Relaxed structures from a DFT study of Ni(PF3)3 adsorbed on Ni/Si-terminated NiSi(111) precovered with 13.0 Si per nm²

They can include metastable forms and reference structures, such as a clean host or a free molecule. Learned potentials proposed many of the starting structures, and made any amorphous part.

A slab (F9Ni57P3Si84), relaxed in rev-vdW-DF2 with the first 68 atoms held:
153
Lattice="12.7812 0 0 -2.3901 12.0786 0 0 0 27.5" pbc="T T F"
Si 12.391 1.375 6
Si 5.402 4.395 6
Si 11.195 7.415 6
Si 4.207 10.434 6
Ni 7.761 0.351 6.214
Ni 0.773 3.371 6.214
Ni 6.566 6.391 6.214
Ni -0.422 9.41 6.214
Si 2.795 2.331 6.349
Si 8.588 5.351 6.349
Si 1.6 8.37 6.349
Si 7.393 11.39 6.349
Si 8.068 2.721 6.425
Si 1.08 5.741 6.425
Si 6.873 8.76 6.425
Si -0.115 11.78 6.425
Ni 10.09 1.681 6.56
Ni 3.102 4.701 6.56
Ni 8.895 7.721 6.56
Ni 1.907 10.74 6.56
Si 5.46 0.657 6.774
Si 11.253 3.677 6.774
Si 4.265 6.697 6.774
Si 10.058 9.716 6.774
Ni 4.741 2.824 7.511
Ni 10.534 5.844 7.511
Ni 3.546 8.863 7.511
Ni 9.339 11.883 7.511
Ni 1.213 1.257 7.78
Ni 7.007 4.277 7.78
Ni 0.018 7.296 7.78
Ni 5.811 10.316 7.78
Si 7.483 0.404 8.517
Si 0.494 3.424 8.517
Si 6.288 6.443 8.517
Si -0.701 9.463 8.517
Ni 8.646 2.4 8.731
Ni 1.658 5.42 8.731
Ni 7.451 8.439 8.731
Ni 0.463 11.459 8.731
Si 10.668 1.36 8.866
Si 3.16 1.75 8.942
Si 3.68 4.379 8.866
Si 8.953 4.77 8.942
Si 9.473 7.399 8.866
Si 1.965 7.789 8.942
Si 2.485 10.419 8.866
Si 7.758 10.809 8.942
Ni 5.182 0.71 9.077
Ni 10.975 3.73 9.077
Ni 3.987 6.749 9.077
Ni 9.78 9.769 9.077
Si 6.345 2.706 9.291
Si -0.643 5.725 9.291
Si 5.15 8.745 9.291
Si -1.838 11.765 9.291
Ni -0.167 1.853 10.028
Ni 5.627 4.873 10.028
Ni -1.362 7.892 10.028
Ni 4.432 10.912 10.028
Ni 9.087 0.286 10.296
Ni 2.099 3.305 10.296
Ni 7.892 6.325 10.296
Ni 0.903 9.345 10.296
Si 8.368 2.453 11.033
Si 1.38 5.472 11.033
Si 7.173 8.492 11.033
Si 0.185 11.512 11.033
Ni 3.726 1.468 11.289
Ni 9.525 4.471 11.257
Ni 2.505 7.503 11.28
Ni 8.324 10.506 11.254
Si 5.753 0.409 11.354
Si 11.542 3.4 11.364
Si 4.517 6.422 11.36
Si 10.321 9.426 11.381
Si 11.044 0.769 11.487
Si 4.049 3.794 11.498
Si 9.851 6.802 11.467
Si 2.848 9.845 11.46
Ni -0.942 5.748 11.614
Ni 4.852 8.786 11.636
Ni -2.122 11.807 11.629
Ni 6.064 2.753 11.662
Si 1.448 1.738 11.798
Si 7.246 4.734 11.753
Si 0.225 7.766 11.823
Si 6.034 10.779 11.754
Ni 7.713 0.866 12.54
Ni 6.474 6.894 12.51
Ni -0.531 9.918 12.507
Ni 0.692 3.932 12.562
Ni 8.74 8.321 12.73
Ni 1.773 11.405 12.75
Ni 9.967 2.313 12.791
Ni 2.945 5.344 12.799
Si 9.167 4.342 13.62
Si 7.96 10.438 13.566
Si 3.372 1.301 13.702
Si 2.172 7.379 13.667
Ni 11.537 0.428 13.947
Si 11.874 2.821 13.889
Si 4.875 5.756 13.866
Ni 10.256 6.459 13.918
Si 5.5 8.405 13.939
Ni 3.356 9.446 13.866
Si 3.68 11.839 13.864
Ni 1.088 1.703 14.046
Ni 4.537 3.371 13.963
Ni 6.851 4.624 13.989
Si -0.345 5.449 14.034
Ni 5.676 10.71 14.011
Si -1.488 11.428 13.954
Si 6.789 2.289 14.089
Ni -0.16 7.803 14.117
Si 10.537 8.854 14.091
Si 9.211 0.789 14.349
Si 7.947 6.785 14.276
Si 1.052 9.885 14.258
Si 2.16 3.874 14.386
Si 9.419 10.684 15.536
Si 7.897 3.98 15.948
Si 10.005 5.154 15.881
Si 3.119 8.312 15.898
Si 6.886 10.029 15.865
Si 12.366 1.405 16.021
Si 4.226 2.234 15.967
Si 4.968 6.822 16.014
Si 1.065 7.066 15.998
Si 4.357 10.446 16.046
Si -0.238 10.803 16.01
Si 6.066 0.715 16.078
Si 2.075 1.127 16.061
Si 11.98 3.883 16.053
Si 5.457 4.421 16.061
Si 7.191 7.733 16.348
Si 8.225 1.664 16.357
Si 9.797 7.474 16.445
Si -0.803 8.491 16.366
Si 1.376 4.743 16.535
Ni 8.418 7.674 18.422
F 10.47 10.136 18.95
F 8.192 10.88 18.929
F 9.446 4.69 19.072
F 5.359 8.324 19.145
F 5.829 5.979 19.247
P 9.018 9.558 19.191
F 11.21 6.291 19.269
P 9.634 6.234 19.369
P 6.582 7.358 19.406
F 9.032 9.642 20.772
F 9.53 6.148 20.945
F 6.563 7.424 20.985

A slab (F9Ni57P3Si84), relaxed in rev-vdW-DF2 with the first 68 atoms held:
153
Lattice="12.7812 0 0 -2.3901 12.0786 0 0 0 27.5" pbc="T T F"
Si 12.391 1.375 6
Si 5.402 4.395 6
Si 11.195 7.415 6
Si 4.207 10.434 6
Ni 7.761 0.351 6.214
Ni 0.773 3.371 6.214
Ni 6.566 6.391 6.214
Ni -0.422 9.41 6.214
Si 2.795 2.331 6.349
Si 8.588 5.351 6.349
Si 1.6 8.37 6.349
Si 7.393 11.39 6.349
Si 8.068 2.721 6.425
Si 1.08 5.741 6.425
Si 6.873 8.76 6.425
Si -0.115 11.78 6.425
Ni 10.09 1.681 6.56
Ni 3.102 4.701 6.56
Ni 8.895 7.721 6.56
Ni 1.907 10.74 6.56
Si 5.46 0.657 6.774
Si 11.253 3.677 6.774
Si 4.265 6.697 6.774
Si 10.058 9.716 6.774
Ni 4.741 2.824 7.511
Ni 10.534 5.844 7.511
Ni 3.546 8.863 7.511
Ni 9.339 11.883 7.511
Ni 1.213 1.257 7.78
Ni 7.007 4.277 7.78
Ni 0.018 7.296 7.78
Ni 5.811 10.316 7.78
Si 7.483 0.404 8.517
Si 0.494 3.424 8.517
Si 6.288 6.443 8.517
Si -0.701 9.463 8.517
Ni 8.646 2.4 8.731
Ni 1.658 5.42 8.731
Ni 7.451 8.439 8.731
Ni 0.463 11.459 8.731
Si 10.668 1.36 8.866
Si 3.16 1.75 8.942
Si 3.68 4.379 8.866
Si 8.953 4.77 8.942
Si 9.473 7.399 8.866
Si 1.965 7.789 8.942
Si 2.485 10.419 8.866
Si 7.758 10.809 8.942
Ni 5.182 0.71 9.077
Ni 10.975 3.73 9.077
Ni 3.987 6.749 9.077
Ni 9.78 9.769 9.077
Si 6.345 2.706 9.291
Si -0.643 5.725 9.291
Si 5.15 8.745 9.291
Si -1.838 11.765 9.291
Ni -0.167 1.853 10.028
Ni 5.627 4.873 10.028
Ni -1.362 7.892 10.028
Ni 4.432 10.912 10.028
Ni 9.087 0.286 10.296
Ni 2.099 3.305 10.296
Ni 7.892 6.325 10.296
Ni 0.903 9.345 10.296
Si 8.368 2.453 11.033
Si 1.38 5.472 11.033
Si 7.173 8.492 11.033
Si 0.185 11.512 11.033
Ni 3.726 1.468 11.29
Ni 9.525 4.473 11.26
Ni 2.505 7.503 11.281
Ni 8.324 10.505 11.255
Si 5.751 0.407 11.355
Si 11.542 3.4 11.363
Si 4.517 6.421 11.362
Si 10.322 9.426 11.38
Si 11.044 0.768 11.483
Si 4.048 3.794 11.498
Si 9.851 6.805 11.462
Si 2.848 9.844 11.46
Ni -0.942 5.749 11.614
Ni 4.851 8.784 11.634
Ni -2.121 11.808 11.628
Ni 6.063 2.752 11.66
Si 1.448 1.738 11.797
Si 7.245 4.734 11.753
Si 0.225 7.767 11.821
Si 6.034 10.778 11.755
Ni 7.711 0.864 12.539
Ni 6.476 6.895 12.513
Ni -0.531 9.918 12.506
Ni 0.692 3.93 12.56
Ni 8.743 8.322 12.735
Ni 9.966 2.31 12.787
Ni 2.944 5.343 12.8
Ni 1.771 11.403 12.752
Si 9.166 4.338 13.619
Si 7.963 10.436 13.569
Si 3.369 1.298 13.704
Si 2.171 7.377 13.67
Ni 11.534 0.43 13.941
Si 11.871 2.822 13.888
Si 4.871 5.758 13.872
Ni 10.262 6.441 13.893
Si 5.496 8.403 13.937
Ni 3.354 9.444 13.869
Si 3.68 11.835 13.864
Ni 1.084 1.701 14.045
Ni 4.532 3.371 13.962
Ni 6.848 4.628 13.988
Si -0.345 5.443 14.035
Ni 5.678 10.708 14.013
Si -1.495 11.423 13.954
Si 6.773 2.286 14.082
Ni -0.166 7.799 14.11
Si 10.531 8.853 14.098
Si 9.209 0.789 14.347
Si 7.956 6.787 14.28
Si 1.049 9.882 14.259
Si 2.157 3.871 14.383
Si 9.412 10.709 15.555
Si 7.908 3.967 15.923
Si 10.002 5.17 15.886
Si 3.115 8.311 15.902
Si 6.903 10.043 15.866
Si 12.365 1.399 16.019
Si 4.225 2.237 15.969
Si 4.969 6.822 16.024
Si 1.055 7.068 15.995
Si 4.357 10.448 16.04
Si -0.246 10.8 16.01
Si 6.068 0.719 16.077
Si 2.075 1.125 16.057
Si 11.967 3.879 16.054
Si 5.465 4.422 16.059
Si -0.836 8.486 16.336
Si 8.233 1.657 16.362
Si 7.189 7.743 16.352
Si 1.363 4.745 16.524
Si 9.763 7.462 16.514
Ni 8.331 7.612 18.475
F 10.305 10.15 18.906
F 9.636 4.681 19.055
F 5.173 7.801 19.134
F 7.248 4.659 19.221
F 6.247 9.935 19.229
P 8.447 5.685 19.35
P 6.607 8.409 19.407
P 9.83 8.739 19.433
F -1.53 8.095 19.681
F 8.56 5.666 20.929
F 9.536 9.172 20.925
F 6.549 8.361 20.985

A slab (F9Ni57P3Si84), relaxed in rev-vdW-DF2 with the first 68 atoms held:
153
Lattice="12.7812 0 0 -2.3901 12.0786 0 0 0 27.5" pbc="T T F"
Si 12.391 1.375 6
Si 5.402 4.395 6
Si 11.195 7.415 6
Si 4.207 10.434 6
Ni 7.761 0.351 6.214
Ni 0.773 3.371 6.214
Ni 6.566 6.391 6.214
Ni -0.422 9.41 6.214
Si 2.795 2.331 6.349
Si 8.588 5.351 6.349
Si 1.6 8.37 6.349
Si 7.393 11.39 6.349
Si 8.068 2.721 6.425
Si 1.08 5.741 6.425
Si 6.873 8.76 6.425
Si -0.115 11.78 6.425
Ni 10.09 1.681 6.56
Ni 3.102 4.701 6.56
Ni 8.895 7.721 6.56
Ni 1.907 10.74 6.56
Si 5.46 0.657 6.774
Si 11.253 3.677 6.774
Si 4.265 6.697 6.774
Si 10.058 9.716 6.774
Ni 4.741 2.824 7.511
Ni 10.534 5.844 7.511
Ni 3.546 8.863 7.511
Ni 9.339 11.883 7.511
Ni 1.213 1.257 7.78
Ni 7.007 4.277 7.78
Ni 0.018 7.296 7.78
Ni 5.811 10.316 7.78
Si 7.483 0.404 8.517
Si 0.494 3.424 8.517
Si 6.288 6.443 8.517
Si -0.701 9.463 8.517
Ni 8.646 2.4 8.731
Ni 1.658 5.42 8.731
Ni 7.451 8.439 8.731
Ni 0.463 11.459 8.731
Si 10.668 1.36 8.866
Si 3.16 1.75 8.942
Si 3.68 4.379 8.866
Si 8.953 4.77 8.942
Si 9.473 7.399 8.866
Si 1.965 7.789 8.942
Si 2.485 10.419 8.866
Si 7.758 10.809 8.942
Ni 5.182 0.71 9.077
Ni 10.975 3.73 9.077
Ni 3.987 6.749 9.077
Ni 9.78 9.769 9.077
Si 6.345 2.706 9.291
Si -0.643 5.725 9.291
Si 5.15 8.745 9.291
Si -1.838 11.765 9.291
Ni -0.167 1.853 10.028
Ni 5.627 4.873 10.028
Ni -1.362 7.892 10.028
Ni 4.432 10.912 10.028
Ni 9.087 0.286 10.296
Ni 2.099 3.305 10.296
Ni 7.892 6.325 10.296
Ni 0.903 9.345 10.296
Si 8.368 2.453 11.033
Si 1.38 5.472 11.033
Si 7.173 8.492 11.033
Si 0.185 11.512 11.033
Ni 9.524 4.465 11.241
Ni 8.332 10.508 11.239
Si 5.755 0.421 11.348
Ni 3.714 1.479 11.303
Ni 2.497 7.511 11.288
Si 11.528 3.382 11.372
Si 4.502 6.423 11.355
Si 10.331 9.426 11.376
Si 11.043 0.775 11.484
Si 4.048 3.806 11.497
Si 9.855 6.796 11.475
Si 2.854 9.846 11.461
Ni -0.937 5.743 11.602
Ni 4.855 8.785 11.638
Ni -2.123 11.8 11.628
Ni 6.064 2.76 11.673
Si 7.25 4.732 11.736
Si 1.432 1.741 11.812
Si 6.04 10.775 11.751
Si 0.223 7.771 11.859
Ni 7.72 0.862 12.531
Ni 6.462 6.889 12.482
Ni -0.527 9.928 12.518
Ni 0.64 3.918 12.579
Ni 8.755 8.332 12.718
Ni 1.785 11.426 12.742
Ni 9.97 2.322 12.795
Ni 2.926 5.36 12.796
Si 7.982 10.435 13.543
Si 9.172 4.36 13.602
Si 3.384 1.301 13.725
Si 2.183 7.403 13.692
Ni 11.537 0.436 13.926
Si -0.366 5.58 13.925
Si 4.862 5.779 13.871
Ni 3.411 9.442 13.873
Si -1.453 11.439 13.94
Si 3.702 11.835 13.861
Si 11.813 2.838 14.046
Ni 4.543 3.374 13.975
Ni 6.832 4.619 13.957
Ni 10.25 6.482 13.981
Si 5.574 8.385 13.979
Ni 5.709 10.709 14.018
Ni 1.061 1.715 14.079
Si 6.808 2.286 14.077
Si 10.515 8.873 14.122
Si 7.917 6.77 14.215
Ni -0.137 7.911 14.184
Si 1.123 9.898 14.242
Si 9.219 0.789 14.336
Si 2.215 3.798 14.319
Si 9.409 10.739 15.533
Si 7.906 3.991 15.902
Si 0.903 4.977 15.905
Si 9.991 5.17 15.91
Si 3.232 8.335 15.912
Si 6.951 10.019 15.861
Si 2.183 1.072 16.005
Si 12.457 1.127 16.033
Si 4.265 2.26 15.992
Si 5.046 6.822 16.049
Si -0.136 10.799 15.993
Si 6.085 0.713 16.077
Si 5.495 4.432 16.057
Si 1.102 7.304 16.142
Si 4.425 10.47 16.065
Si 8.233 1.686 16.33
Si 11.782 3.677 16.314
Si 9.766 7.512 16.313
Si 7.287 7.726 16.309
Si -0.837 8.574 16.477
Ni 11.924 2.177 18.17
F 2.053 3.611 18.608
F 7.611 11.655 18.654
F 9.203 3.852 18.923
F 9.934 11.165 18.949
P 11.342 0.321 19.026
P 1.029 2.509 19.11
P 10.721 3.551 19.242
F 2.056 1.32 19.306
F 11.226 5.047 19.343
F 11.141 0.327 20.595
F 0.972 2.975 20.624
F 10.548 3.283 20.79

A slab (F9Ni57P3Si84), relaxed in rev-vdW-DF2 with the first 68 atoms held:
153
Lattice="12.7812 0 0 -2.3901 12.0786 0 0 0 27.5" pbc="T T F"
Si 12.391 1.375 6
Si 5.402 4.395 6
Si 11.195 7.415 6
Si 4.207 10.434 6
Ni 7.761 0.351 6.214
Ni 0.773 3.371 6.214
Ni 6.566 6.391 6.214
Ni -0.422 9.41 6.214
Si 2.795 2.331 6.349
Si 8.588 5.351 6.349
Si 1.6 8.37 6.349
Si 7.393 11.39 6.349
Si 8.068 2.721 6.425
Si 1.08 5.741 6.425
Si 6.873 8.76 6.425
Si -0.115 11.78 6.425
Ni 10.09 1.681 6.56
Ni 3.102 4.701 6.56
Ni 8.895 7.721 6.56
Ni 1.907 10.74 6.56
Si 5.46 0.657 6.774
Si 11.253 3.677 6.774
Si 4.265 6.697 6.774
Si 10.058 9.716 6.774
Ni 4.741 2.824 7.511
Ni 10.534 5.844 7.511
Ni 3.546 8.863 7.511
Ni 9.339 11.883 7.511
Ni 1.213 1.257 7.78
Ni 7.007 4.277 7.78
Ni 0.018 7.296 7.78
Ni 5.811 10.316 7.78
Si 7.483 0.404 8.517
Si 0.494 3.424 8.517
Si 6.288 6.443 8.517
Si -0.701 9.463 8.517
Ni 8.646 2.4 8.731
Ni 1.658 5.42 8.731
Ni 7.451 8.439 8.731
Ni 0.463 11.459 8.731
Si 10.668 1.36 8.866
Si 3.16 1.75 8.942
Si 3.68 4.379 8.866
Si 8.953 4.77 8.942
Si 9.473 7.399 8.866
Si 1.965 7.789 8.942
Si 2.485 10.419 8.866
Si 7.758 10.809 8.942
Ni 5.182 0.71 9.077
Ni 10.975 3.73 9.077
Ni 3.987 6.749 9.077
Ni 9.78 9.769 9.077
Si 6.345 2.706 9.291
Si -0.643 5.725 9.291
Si 5.15 8.745 9.291
Si -1.838 11.765 9.291
Ni -0.167 1.853 10.028
Ni 5.627 4.873 10.028
Ni -1.362 7.892 10.028
Ni 4.432 10.912 10.028
Ni 9.087 0.286 10.296
Ni 2.099 3.305 10.296
Ni 7.892 6.325 10.296
Ni 0.903 9.345 10.296
Si 8.368 2.453 11.033
Si 1.38 5.472 11.033
Si 7.173 8.492 11.033
Si 0.185 11.512 11.033
Ni 3.726 1.468 11.289
Ni 9.525 4.471 11.257
Ni 2.506 7.503 11.28
Ni 8.324 10.506 11.254
Si 5.752 0.409 11.354
Si 11.542 3.4 11.364
Si 4.517 6.422 11.36
Si 10.321 9.425 11.381
Si 11.044 0.769 11.487
Si 4.049 3.794 11.498
Si 9.851 6.801 11.468
Si 2.848 9.845 11.46
Ni -0.941 5.748 11.615
Ni 4.852 8.786 11.636
Ni -2.122 11.807 11.628
Ni 6.064 2.753 11.662
Si 1.448 1.738 11.798
Si 7.247 4.733 11.753
Si 0.226 7.766 11.821
Si 6.033 10.779 11.753
Ni 7.712 0.866 12.539
Ni 6.474 6.894 12.511
Ni -0.531 9.918 12.506
Ni 0.692 3.933 12.562
Ni 8.74 8.321 12.73
Ni 9.967 2.313 12.791
Ni 2.945 5.344 12.798
Ni 1.772 11.405 12.75
Si 9.167 4.342 13.62
Si 7.959 10.438 13.566
Si 3.372 1.3 13.703
Si 2.172 7.379 13.666
Ni 11.536 0.429 13.947
Si 11.874 2.822 13.889
Si 4.875 5.756 13.866
Ni 10.258 6.459 13.922
Si 5.5 8.406 13.939
Ni 3.355 9.446 13.866
Si 3.679 11.839 13.864
Ni 1.087 1.705 14.046
Ni 4.536 3.371 13.964
Ni 6.851 4.625 13.989
Si -0.337 5.446 14.045
Ni 5.675 10.71 14.011
Si -1.488 11.429 13.953
Si 6.789 2.29 14.089
Ni -0.16 7.804 14.113
Si 10.539 8.855 14.088
Si 9.21 0.789 14.35
Si 7.948 6.785 14.276
Si 1.051 9.885 14.258
Si 2.16 3.873 14.383
Si 9.419 10.683 15.534
Si 7.895 3.979 15.947
Si 10.002 5.155 15.883
Si 3.118 8.31 15.897
Si 6.884 10.031 15.867
Si 12.366 1.4 16.021
Si 4.226 2.233 15.968
Si 4.968 6.821 16.014
Si 1.063 7.067 15.994
Si 4.355 10.445 16.046
Si -0.239 10.805 16.009
Si 6.066 0.714 16.078
Si 2.074 1.13 16.061
Si 11.972 3.874 16.059
Si 5.456 4.42 16.061
Si 7.189 7.734 16.347
Si 8.224 1.663 16.358
Si 9.798 7.475 16.446
Si -0.803 8.492 16.364
Si 1.366 4.744 16.525
Ni 8.416 7.678 18.422
F 10.474 10.138 18.942
F 8.196 10.882 18.932
F 9.435 4.691 19.073
F 5.359 8.341 19.141
F 5.82 5.995 19.247
P 9.023 9.56 19.189
F 11.203 6.287 19.271
P 9.627 6.234 19.37
P 6.579 7.371 19.404
F 9.044 9.641 20.77
F 9.522 6.148 20.946
F 6.559 7.438 20.983
